Monoclinic Cs2AuCuTeSe from first principles

Cs2AuCuTeSe was built from Cs2AuCuSe2 (C2/m; itself a constructed crystal) by making a 2 + 2 superlattice of Se and Te (001) planes (on the ordered crystal's own axes).

Structure relaxed by HSE06 in a DFT program. Relaxed separately: r2SCAN and the machine-learned potential PET-OMat-S+D3(BJ).

Computing times, on virtual CPUs of a shared AMD EPYC server
Method | k-points | One run
HSE06 | 5×5×2 | 77 s on 6 CPUs
r2SCAN | 5×5×2 | 85 s on 2 CPUs
r2SCAN+D4 | 5×5×2 | 69 s on 1 CPU
DD-r2SCANH | 3×3×1 | 68 s on 2 CPUs
PET-OMat-S+D3(BJ) | n/a | under 1 s on 1 CPU
One run is the wall time to compute the 12-atom cell from scratch, at fixed geometry with those k-points, plus any analysis of its bands, orbitals and charges, which differs between methods. One run of DD-r2SCANH leaves out the run for its permittivity.

Spin-orbit coupling is left out of the properties listed below, though the crystal holds Te.

The crystal is monoclinic (C2/m). Its primitive cell in POSCAR format:
Cs2AuCuTeSe
1.0
1.8552 -5.3171 0
-8.609 -0.0216 0.0001
0.1606 0.056 -11.0569
Cu Te Se Cs Au
2 2 2 4 2
Direct
0.0024 0.0048 0.0028
0.9976 0.9952 0.4972
0.8714 0.7428 0.8879
0.1286 0.2572 0.6121
0.8794 0.7588 0.3813
0.1206 0.2412 0.1187
0.6362 0.2724 0.8785
0.647 0.294 0.3569
0.3638 0.7276 0.6215
0.353 0.706 0.1431
0 0 0.75
0 0 0.25

At 0 K, PBEsol in a DFT program finds no imaginary vibration at the zone centre.

Band gap (eV): HSE06 gives 2.45, r2SCAN gives 1.71
Formation energy (eV/atom): HSE06 gives −0.834, r2SCAN gives −0.833, PET-OMat-S+D3(BJ) gives −0.621
Volume per atom (Å³): HSE06 gives 42.21, r2SCAN gives 40.98, PET-OMat-S+D3(BJ) gives 39.29
Bulk modulus (GPa): PET-OMat-S+D3(BJ) gives 15
Harmonic-mean electron mass (m_e): HSE06 gives 0.400, r2SCAN gives 0.358

In HSE06 the gap is nearly direct in this ordered cell. The hybrid DD-r2SCANH in a DFT program disagrees on the band gap, giving 3.29 eV.